Relaxed structures: Pmc21 ScAlN2(100) [wurtzite (11-20)] on Pnma Ca2Si(100)

3 cells of ScAlN2(100) on 2 of Ca2Si(100), with [001] along [010]; the film is strained by +1.4% and −2.5% in the plane and +0.6% along its normal. The learned potential PET-MAD placed the film on the substrate, for up to three pairs of terminations. DFT then relaxed up to 6 Å on each side of the interface, with the rest of the substrate held and the rest of the film rigid, and the same atoms of each slab alone.

The interface (36 Al, 48 Ca, 72 N, 36 Sc and 24 Si atoms), relaxed in r2SCAN+rVV10:
216
Lattice="4.809 0 0 0 17.9964 0 0 0 56" pbc="T T F"
Ca 1.2 7.293 7.079
Ca 1.2 16.292 7.079
Ca 1.195 3.648 7.552
Ca 1.195 12.646 7.552
Si 3.605 5.552 8.195
Si 3.605 14.55 8.195
Si 1.201 0.95 8.61
Si 1.201 9.948 8.61
Ca 3.607 8.471 9.248
Ca 3.607 17.469 9.248
Ca 3.609 2.896 10.134
Ca 3.609 11.894 10.134
Ca 1.206 6.114 10.496
Ca 1.206 15.112 10.496
Ca 1.202 0.677 11.574
Ca 1.202 9.675 11.574
Si 3.607 8.062 12.234
Si 3.607 17.06 12.234
Si 1.202 3.563 12.281
Si 1.202 12.561 12.281
Ca 3.607 5.175 12.983
Ca 3.607 14.174 12.983
Ca 3.607 1.607 14.009
Ca 3.607 10.605 14.009
Ca 1.202 7.391 14.3
Ca 1.202 16.39 14.3
Ca 1.202 3.823 15.327
Ca 1.202 12.821 15.327
Si 3.607 5.436 16.029
Si 3.607 14.434 16.029
Si 1.202 0.936 16.076
Si 1.202 9.935 16.076
Ca 3.607 8.322 16.778
Ca 3.607 17.32 16.778
Ca 3.607 2.892 17.804
Ca 3.607 11.89 17.804
Ca 1.202 6.106 18.095
Ca 1.202 15.104 18.095
Ca 1.202 0.676 19.122
Ca 1.202 9.675 19.122
Si 3.607 8.062 19.824
Si 3.607 17.06 19.824
Si 1.202 3.563 19.871
Si 1.202 12.561 19.871
Ca 3.607 5.175 20.573
Ca 3.607 14.174 20.573
Ca 3.607 1.607 21.599
Ca 3.607 10.605 21.599
Ca 1.202 7.391 21.89
Ca 1.202 16.39 21.89
Ca 1.202 3.823 22.916
Ca 1.202 12.821 22.916
Si 1.263 0.979 23.582
Si 3.607 5.436 23.618
Si 3.607 14.434 23.618
Si 1.15 9.947 23.699
Ca 3.674 17.314 24.204
Ca 3.538 8.329 24.606
Ca 3.624 2.884 25.347
Ca 3.632 11.773 25.354
Ca 1.252 15.075 25.688
Ca 1.118 5.997 25.839
Ca 1.336 0.533 26.55
Si 3.775 17.114 27.07
Si 3.467 7.589 27.518
Si 1.302 12.408 27.504
Si 1.072 3.427 27.586
Ca 1.103 8.884 27.962
Ca 3.726 14.616 28.309
Ca 3.425 4.929 28.516
Ca 3.854 1.598 28.71
Ca 3.56 11.156 28.751
Al 3.504 8.073 30.272
Al 1.096 3.58 30.414
N 0.551 8.18 30.372
N 2.951 3.651 30.513
N 2.927 9.862 30.525
N 2.763 15.587 30.521
N 0.26 13.934 30.566
N 0.393 1.877 30.692
Al 0.979 15.582 30.764
Al 1.145 9.783 30.872
Al 3.331 13.95 31.008
Al 3.595 2.248 31.417
Sc 0.895 6.927 31.974
N 3.111 7.009 32.017
N 0.679 4.73 32.105
Sc 3.286 4.914 32.126
Sc 0.863 12.815 32.2
Sc 3.285 16.737 32.16
Sc 0.934 0.768 32.265
Sc 3.343 10.744 32.303
N 0.626 16.653 32.262
N 3.043 0.853 32.441
N 0.673 10.718 32.387
N 3 12.835 32.405
N 2.936 3.651 33.777
Al 1.017 3.777 33.814
Al 3.442 7.792 33.819
N 0.528 7.87 33.814
N 0.502 1.969 33.908
N 2.914 9.57 33.916
N 0.493 13.926 33.896
N 2.906 15.625 33.859
Al 1.014 15.71 33.914
Al 3.432 1.851 34.036
Al 1.034 9.668 33.961
Al 3.422 13.834 33.979
Sc 0.911 0.802 35.558
N 3.086 0.856 35.559
N 0.683 4.659 35.559
Sc 3.318 4.713 35.558
Sc 0.911 6.8 35.558
N 3.086 6.854 35.559
N 0.683 10.658 35.559
Sc 3.318 10.712 35.558
Sc 0.911 12.799 35.558
N 3.086 12.853 35.559
N 0.683 16.657 35.559
Sc 3.318 16.711 35.558
Al 3.429 1.807 37.229
N 0.508 1.907 37.23
N 2.913 3.608 37.229
Al 1.025 3.708 37.23
Al 3.429 7.806 37.229
N 0.508 7.906 37.23
N 2.913 9.607 37.229
Al 1.025 9.707 37.23
Al 3.429 13.805 37.229
N 0.508 13.905 37.23
N 2.913 15.606 37.229
Al 1.025 15.706 37.23
Sc 0.911 0.802 38.901
N 3.086 0.856 38.901
N 0.683 4.659 38.901
Sc 3.318 4.713 38.901
Sc 0.911 6.8 38.901
N 3.086 6.854 38.901
N 0.683 10.658 38.901
Sc 3.318 10.712 38.901
Sc 0.911 12.799 38.901
N 3.086 12.853 38.901
N 0.683 16.657 38.901
Sc 3.318 16.711 38.901
Al 3.429 1.807 40.572
N 0.508 1.907 40.573
N 2.913 3.608 40.572
Al 1.025 3.708 40.573
Al 3.429 7.806 40.572
N 0.508 7.906 40.573
N 2.913 9.607 40.572
Al 1.025 9.707 40.573
Al 3.429 13.805 40.572
N 0.508 13.905 40.573
N 2.913 15.606 40.572
Al 1.025 15.706 40.573
Sc 0.911 0.802 42.243
N 3.086 0.856 42.244
N 0.683 4.659 42.244
Sc 3.318 4.713 42.243
Sc 0.911 6.8 42.243
N 3.086 6.854 42.244
N 0.683 10.658 42.244
Sc 3.318 10.712 42.243
Sc 0.911 12.799 42.243
N 3.086 12.853 42.244
N 0.683 16.657 42.244
Sc 3.318 16.711 42.243
Al 3.429 1.807 43.915
N 0.508 1.907 43.915
N 2.913 3.608 43.914
Al 1.025 3.708 43.915
Al 3.429 7.806 43.915
N 0.508 7.906 43.915
N 2.913 9.607 43.914
Al 1.025 9.707 43.915
Al 3.429 13.805 43.915
N 0.508 13.905 43.915
N 2.913 15.606 43.914
Al 1.025 15.706 43.915
Sc 0.902 0.804 45.588
N 3.082 0.862 45.562
N 0.679 4.656 45.561
Sc 3.307 4.713 45.586
Sc 0.902 6.802 45.588
N 3.082 6.861 45.562
N 0.679 10.655 45.561
Sc 3.307 10.712 45.586
Sc 0.902 12.801 45.588
N 3.082 12.86 45.562
N 0.679 16.654 45.561
Sc 3.307 16.711 45.586
Al 3.395 1.78 47.259
N 0.496 1.911 47.295
N 2.902 3.609 47.294
Al 0.993 3.74 47.258
Al 3.395 7.778 47.259
N 0.496 7.91 47.295
N 2.902 9.607 47.294
Al 0.993 9.739 47.258
Al 3.395 13.777 47.259
N 0.496 13.909 47.295
N 2.902 15.606 47.294
Al 0.993 15.737 47.258
N 3.03 0.76 48.817
N 0.625 4.763 48.814
N 3.03 6.759 48.817
N 0.625 10.762 48.814
N 3.03 12.758 48.817
N 0.625 16.76 48.814
Sc 0.874 0.778 48.943
Sc 3.28 4.744 48.941
Sc 0.874 6.777 48.943
Sc 3.28 10.743 48.941
Sc 0.874 12.775 48.943
Sc 3.28 16.742 48.941

The strained slab of Pmc21 ScAlN2(100) [wurtzite (11-20)] alone (36 Al, 72 N and 36 Sc atoms), relaxed in r2SCAN+rVV10:
144
Lattice="4.809 0 0 0 17.9964 0 0 0 32" pbc="T T F"
N 0.49 1.821 6.805
N 2.894 3.604 6.805
N 0.49 7.82 6.805
N 2.894 9.602 6.805
N 0.49 13.819 6.805
N 2.894 15.601 6.805
Al 3.536 1.958 7.087
Al 1.132 3.467 7.087
Al 3.536 7.957 7.087
Al 1.132 9.466 7.087
Al 3.536 13.955 7.087
Al 1.132 15.464 7.087
Sc 0.943 0.725 8.435
Sc 3.348 4.699 8.435
Sc 0.943 6.724 8.435
Sc 3.348 10.697 8.435
Sc 0.943 12.723 8.435
Sc 3.348 16.696 8.435
N 3.099 0.827 8.517
N 0.695 4.597 8.518
N 3.099 6.826 8.517
N 0.695 10.596 8.518
N 3.099 12.825 8.517
N 0.695 16.595 8.518
N 0.549 1.857 10.136
N 2.954 3.567 10.136
N 0.549 7.856 10.136
N 2.954 9.565 10.136
N 0.549 13.854 10.136
N 2.954 15.564 10.136
Al 3.468 1.771 10.173
Al 1.064 3.652 10.173
Al 3.468 7.77 10.173
Al 1.064 9.651 10.173
Al 3.468 13.769 10.173
Al 1.064 15.65 10.173
Sc 0.948 0.756 11.813
N 3.123 0.81 11.813
N 0.72 4.613 11.813
Sc 3.355 4.667 11.813
Sc 0.948 6.755 11.813
N 3.123 6.808 11.813
N 0.72 10.612 11.813
Sc 3.355 10.666 11.813
Sc 0.948 12.753 11.813
N 3.123 12.807 11.813
N 0.72 16.611 11.813
Sc 3.355 16.665 11.813
Al 3.466 1.761 13.484
N 0.545 1.861 13.485
N 2.95 3.562 13.484
Al 1.062 3.662 13.485
Al 3.466 7.76 13.484
N 0.545 7.86 13.485
N 2.95 9.561 13.484
Al 1.062 9.661 13.485
Al 3.466 13.759 13.484
N 0.545 13.859 13.485
N 2.95 15.56 13.484
Al 1.062 15.66 13.485
Sc 0.948 0.756 15.156
N 3.123 0.81 15.156
N 0.72 4.613 15.156
Sc 3.355 4.667 15.156
Sc 0.948 6.755 15.156
N 3.123 6.808 15.156
N 0.72 10.612 15.156
Sc 3.355 10.666 15.156
Sc 0.948 12.753 15.156
N 3.123 12.807 15.156
N 0.72 16.611 15.156
Sc 3.355 16.665 15.156
Al 3.466 1.761 16.827
N 0.545 1.861 16.828
N 2.95 3.562 16.826
Al 1.062 3.662 16.828
Al 3.466 7.76 16.827
N 0.545 7.86 16.828
N 2.95 9.561 16.826
Al 1.062 9.661 16.828
Al 3.466 13.759 16.827
N 0.545 13.859 16.828
N 2.95 15.56 16.826
Al 1.062 15.66 16.828
Sc 0.948 0.756 18.498
N 3.123 0.81 18.498
N 0.72 4.613 18.499
Sc 3.355 4.667 18.498
Sc 0.948 6.755 18.498
N 3.123 6.808 18.498
N 0.72 10.612 18.499
Sc 3.355 10.666 18.498
Sc 0.948 12.753 18.498
N 3.123 12.807 18.498
N 0.72 16.611 18.499
Sc 3.355 16.665 18.498
Al 3.466 1.761 20.169
N 0.545 1.861 20.17
N 2.95 3.562 20.169
Al 1.062 3.662 20.17
Al 3.466 7.76 20.169
N 0.545 7.86 20.17
N 2.95 9.561 20.169
Al 1.062 9.661 20.17
Al 3.466 13.759 20.169
N 0.545 13.859 20.17
N 2.95 15.56 20.169
Al 1.062 15.66 20.17
Sc 0.939 0.758 21.843
N 3.119 0.816 21.817
N 0.716 4.61 21.815
Sc 3.344 4.667 21.84
Sc 0.939 6.756 21.843
N 3.119 6.815 21.817
N 0.716 10.609 21.815
Sc 3.344 10.666 21.84
Sc 0.939 12.755 21.843
N 3.119 12.814 21.817
N 0.716 16.608 21.815
Sc 3.344 16.665 21.84
Al 3.432 1.734 23.514
N 0.533 1.865 23.55
N 2.939 3.563 23.549
Al 1.03 3.694 23.513
Al 3.432 7.733 23.514
N 0.533 7.864 23.55
N 2.939 9.562 23.549
Al 1.03 9.693 23.513
Al 3.432 13.731 23.514
N 0.533 13.863 23.55
N 2.939 15.56 23.549
Al 1.03 15.691 23.513
N 3.066 0.714 25.072
N 0.662 4.717 25.069
N 3.066 6.713 25.072
N 0.662 10.716 25.069
N 3.066 12.712 25.072
N 0.662 16.715 25.069
Sc 0.91 0.732 25.198
Sc 3.317 4.698 25.196
Sc 0.91 6.731 25.198
Sc 3.317 10.697 25.196
Sc 0.91 12.73 25.198
Sc 3.317 16.696 25.196

The interface (36 Al, 48 Ca, 72 N, 36 Sc and 24 Si atoms), relaxed in r2SCAN+rVV10:
216
Lattice="4.809 0 0 0 17.9964 0 0 0 56" pbc="T T F"
Ca 1.2 7.293 7.091
Ca 1.2 16.292 7.091
Ca 1.195 3.648 7.564
Ca 1.195 12.646 7.564
Si 3.605 5.552 8.208
Si 3.605 14.55 8.208
Si 1.201 0.95 8.622
Si 1.201 9.948 8.622
Ca 3.607 8.471 9.26
Ca 3.607 17.469 9.26
Ca 3.609 2.896 10.146
Ca 3.609 11.894 10.146
Ca 1.206 6.114 10.508
Ca 1.206 15.112 10.508
Ca 1.202 0.677 11.587
Ca 1.202 9.675 11.587
Si 3.607 8.062 12.246
Si 3.607 17.06 12.246
Si 1.202 3.563 12.293
Si 1.202 12.561 12.293
Ca 3.607 5.175 12.995
Ca 3.607 14.174 12.995
Ca 3.607 1.607 14.022
Ca 3.607 10.605 14.022
Ca 1.202 7.391 14.313
Ca 1.202 16.39 14.313
Ca 1.202 3.823 15.339
Ca 1.202 12.821 15.339
Si 3.607 5.436 16.041
Si 3.607 14.434 16.041
Si 1.202 0.936 16.088
Si 1.202 9.935 16.088
Ca 3.607 8.322 16.79
Ca 3.607 17.32 16.79
Ca 3.607 2.892 17.817
Ca 3.607 11.89 17.817
Ca 1.202 6.106 18.108
Ca 1.202 15.104 18.108
Ca 1.202 0.676 19.134
Ca 1.202 9.675 19.134
Si 3.607 8.062 19.836
Si 3.607 17.06 19.836
Si 1.202 3.563 19.883
Si 1.202 12.561 19.883
Ca 3.607 5.175 20.585
Ca 3.607 14.174 20.585
Ca 3.607 1.607 21.611
Ca 3.607 10.605 21.611
Ca 1.202 7.391 21.902
Ca 1.202 16.39 21.902
Ca 1.202 3.823 22.929
Ca 1.202 12.821 22.929
Si 3.607 5.436 23.631
Si 1.202 9.955 23.559
Si 3.607 14.434 23.631
Si 1.199 0.937 23.731
Ca 3.606 8.313 24.27
Ca 3.602 17.338 24.458
Ca 3.603 11.979 25.342
Ca 3.604 2.723 25.371
Ca 1.19 6.104 25.651
Ca 1.186 15.103 25.763
Ca 1.202 9.501 26.5
Ca 1.199 0.671 27.016
Si 3.61 7.952 27.18
Si 1.183 3.566 27.507
Si 3.605 17.336 27.473
Si 1.185 12.486 27.595
Ca 3.59 5.198 27.863
Ca 3.61 10.557 28.421
Ca 3.566 14.653 28.36
Ca 3.599 2.444 29.193
Sc 1.261 4.524 30.366
N 3.492 4.491 30.393
Sc 3.763 6.669 30.519
N 3.484 15.764 30.522
Sc 1.253 15.975 30.482
Sc 3.7 17.802 30.501
Sc 1.282 10.389 30.615
N 3.469 10.392 30.665
N 0.984 6.454 30.769
Sc 3.78 12.46 30.797
N 1.015 17.938 30.832
N 0.979 12.27 31.091
N 3.313 1.547 31.818
N 0.903 3.222 31.977
Al 1.405 1.378 32.054
Al 3.816 3.41 32.059
N 3.302 7.591 32.244
N 0.897 9.224 32.222
Al 1.412 7.436 32.29
Al 3.826 9.389 32.262
N 0.919 15.16 32.304
Al 3.841 15.259 32.341
N 3.297 13.507 32.424
Al 1.433 13.385 32.474
Sc 3.717 0.617 33.776
Sc 1.296 4.335 33.761
N 3.498 4.278 33.784
Sc 1.299 16.477 33.836
N 1.102 0.654 33.856
Sc 3.719 6.461 33.902
N 3.481 10.312 33.897
Sc 1.332 10.392 33.858
N 3.513 16.438 33.853
N 1.095 6.494 33.955
Sc 3.761 12.405 34.026
N 1.076 12.484 34.081
Al 1.447 1.544 35.549
N 3.336 1.645 35.55
N 0.932 3.346 35.549
Al 3.853 3.445 35.55
Al 1.447 7.543 35.549
N 3.336 7.643 35.55
N 0.932 9.344 35.549
Al 3.853 9.444 35.55
Al 1.447 13.542 35.549
N 3.336 13.642 35.55
N 0.932 15.343 35.549
Al 3.853 15.443 35.55
Sc 3.739 0.539 37.22
N 1.104 0.593 37.221
N 3.511 4.397 37.221
Sc 1.337 4.451 37.22
Sc 3.739 6.538 37.22
N 1.104 6.592 37.221
Sc 1.337 10.45 37.22
N 3.511 10.395 37.221
Sc 3.739 12.537 37.22
N 1.104 12.591 37.221
Sc 1.337 16.448 37.22
N 3.511 16.394 37.221
Al 1.447 1.544 38.891
N 3.336 1.645 38.892
N 0.932 3.346 38.891
Al 3.853 3.445 38.892
Al 1.447 7.543 38.891
N 3.336 7.643 38.892
N 0.932 9.344 38.891
Al 3.853 9.444 38.892
Al 1.447 13.542 38.891
N 3.336 13.642 38.892
N 0.932 15.343 38.891
Al 3.853 15.443 38.892
Sc 3.739 0.539 40.563
N 1.104 0.593 40.563
N 3.511 4.397 40.563
Sc 1.337 4.451 40.563
Sc 3.739 6.538 40.563
N 1.104 6.592 40.563
Sc 1.337 10.45 40.563
N 3.511 10.395 40.563
Sc 3.739 12.537 40.563
N 1.104 12.591 40.563
Sc 1.337 16.448 40.563
N 3.511 16.394 40.563
Al 1.447 1.544 42.234
N 3.336 1.645 42.235
N 0.932 3.346 42.234
Al 3.853 3.445 42.235
Al 1.447 7.543 42.234
N 3.336 7.643 42.235
N 0.932 9.344 42.234
Al 3.853 9.444 42.235
Al 1.447 13.542 42.234
N 3.336 13.642 42.235
N 0.932 15.343 42.234
Al 3.853 15.443 42.235
Sc 3.739 0.539 43.906
N 1.104 0.593 43.906
N 3.511 4.397 43.906
Sc 1.337 4.451 43.905
Sc 3.739 6.538 43.906
N 1.104 6.592 43.906
Sc 1.337 10.45 43.905
N 3.511 10.395 43.906
Sc 3.739 12.537 43.906
N 1.104 12.591 43.906
Sc 1.337 16.448 43.905
N 3.511 16.394 43.906
Al 1.445 1.552 45.54
Al 3.85 3.438 45.541
Al 1.445 7.551 45.54
Al 3.85 9.437 45.541
Al 1.445 13.55 45.54
Al 3.85 15.436 45.541
N 3.335 1.642 45.589
N 0.931 3.348 45.59
N 3.335 7.641 45.589
N 0.931 9.347 45.59
N 3.335 13.64 45.589
N 0.931 15.345 45.59
N 1.081 0.61 47.201
N 3.486 4.382 47.201
N 1.081 6.609 47.201
N 3.486 10.381 47.201
N 1.081 12.608 47.201
N 3.486 16.38 47.201
Sc 3.734 0.513 47.284
Sc 1.33 4.479 47.283
Sc 3.734 6.512 47.284
Sc 1.33 10.477 47.283
Sc 3.734 12.511 47.284
Sc 1.33 16.476 47.283
Al 1.522 1.752 48.609
Al 3.926 3.242 48.61
Al 1.522 7.75 48.609
Al 3.926 9.24 48.61
Al 1.522 13.749 48.609
Al 3.926 15.239 48.61
N 3.279 1.604 48.916
N 0.875 3.389 48.917
N 3.279 7.603 48.916
N 0.875 9.387 48.917
N 3.279 13.602 48.916
N 0.875 15.386 48.917

The strained slab of Pmc21 ScAlN2(100) [wurtzite (11-20)] alone (36 Al, 72 N and 36 Sc atoms), relaxed in r2SCAN+rVV10:
144
Lattice="4.809 0 0 0 17.9964 0 0 0 32" pbc="T T F"
Sc 3.712 0.47 6.825
Sc 1.307 4.43 6.825
Sc 3.712 6.469 6.825
Sc 1.307 10.429 6.825
Sc 3.711 12.468 6.825
Sc 1.307 16.428 6.825
N 1.021 0.438 6.95
N 3.426 4.462 6.951
N 1.021 6.437 6.95
N 3.426 10.461 6.951
N 1.021 12.435 6.95
N 3.426 16.46 6.951
Al 1.408 1.476 8.5
N 3.306 1.606 8.457
N 0.901 3.293 8.457
Al 3.812 3.424 8.501
Al 1.408 7.475 8.5
N 3.306 7.605 8.457
N 0.901 9.292 8.457
Al 3.812 9.422 8.501
Al 1.408 13.474 8.5
N 3.306 13.604 8.457
N 0.901 15.291 8.457
Al 3.812 15.421 8.5
Sc 3.716 0.493 10.152
N 1.08 0.553 10.182
N 3.485 4.345 10.183
Sc 1.312 4.405 10.152
Sc 3.716 6.492 10.152
N 1.08 6.552 10.182
N 3.485 10.344 10.183
Sc 1.312 10.404 10.152
Sc 3.716 12.491 10.152
N 1.08 12.551 10.182
N 3.485 16.343 10.183
Sc 1.312 16.403 10.152
Al 1.433 1.498 11.83
N 3.321 1.598 11.831
N 0.917 3.299 11.83
Al 3.838 3.399 11.831
Al 1.433 7.497 11.83
N 3.321 7.597 11.831
N 0.917 9.298 11.83
Al 3.838 9.398 11.831
Al 1.433 13.495 11.83
N 3.321 13.595 11.831
N 0.917 15.296 11.83
Al 3.838 15.396 11.831
N 1.09 0.546 13.502
Sc 3.724 0.492 13.502
N 3.497 4.35 13.502
Sc 1.322 4.404 13.502
N 1.09 6.545 13.502
Sc 3.724 6.491 13.502
N 3.497 10.349 13.502
Sc 1.322 10.403 13.502
N 1.09 12.544 13.502
Sc 3.724 12.49 13.502
N 3.497 16.348 13.502
Sc 1.322 16.402 13.502
Al 1.433 1.498 15.173
N 3.321 1.598 15.174
N 0.917 3.299 15.172
Al 3.838 3.399 15.174
Al 1.433 7.497 15.173
N 3.321 7.597 15.174
N 0.917 9.298 15.172
Al 3.838 9.398 15.174
Al 1.433 13.495 15.173
N 3.321 13.595 15.174
N 0.917 15.296 15.172
Al 3.838 15.396 15.174
N 1.09 0.546 16.844
Sc 3.724 0.492 16.844
N 3.497 4.35 16.845
Sc 1.322 4.404 16.844
N 1.09 6.545 16.844
Sc 3.724 6.491 16.844
N 3.497 10.349 16.845
Sc 1.322 10.403 16.844
N 1.09 12.544 16.844
Sc 3.724 12.49 16.844
N 3.497 16.348 16.845
Sc 1.322 16.402 16.844
Al 1.433 1.498 18.515
N 3.321 1.598 18.516
N 0.917 3.299 18.515
Al 3.838 3.399 18.516
Al 1.433 7.497 18.515
N 3.321 7.597 18.516
N 0.917 9.298 18.515
Al 3.838 9.398 18.516
Al 1.433 13.495 18.515
N 3.321 13.595 18.516
N 0.917 15.296 18.515
Al 3.838 15.396 18.516
N 1.09 0.546 20.187
Sc 3.724 0.492 20.187
N 3.497 4.35 20.187
Sc 1.322 4.404 20.187
N 1.09 6.545 20.187
Sc 3.724 6.491 20.187
N 3.497 10.349 20.187
Sc 1.322 10.403 20.187
N 1.09 12.544 20.187
Sc 3.724 12.49 20.187
N 3.497 16.348 20.187
Sc 1.322 16.402 20.187
Al 1.431 1.506 21.821
Al 3.836 3.392 21.822
Al 1.431 7.504 21.821
Al 3.836 9.39 21.822
Al 1.431 13.503 21.821
Al 3.836 15.389 21.822
N 3.321 1.596 21.87
N 0.917 3.301 21.871
N 3.321 7.595 21.87
N 0.917 9.3 21.871
N 3.321 13.593 21.87
N 0.917 15.299 21.871
N 1.067 0.563 23.482
N 3.472 4.336 23.483
N 1.067 6.562 23.482
N 3.472 10.334 23.483
N 1.067 12.561 23.482
N 3.472 16.333 23.483
Sc 3.719 0.466 23.565
Sc 1.316 4.432 23.564
Sc 3.719 6.465 23.565
Sc 1.316 10.431 23.564
Sc 3.719 12.464 23.565
Sc 1.316 16.43 23.564
Al 1.508 1.705 24.891
Al 3.912 3.195 24.891
Al 1.508 7.704 24.891
Al 3.912 9.194 24.891
Al 1.508 13.703 24.891
Al 3.912 15.192 24.891
N 3.265 1.558 25.197
N 0.86 3.342 25.198
N 3.265 7.556 25.197
N 0.86 9.341 25.198
N 3.265 13.555 25.197
N 0.86 15.339 25.198
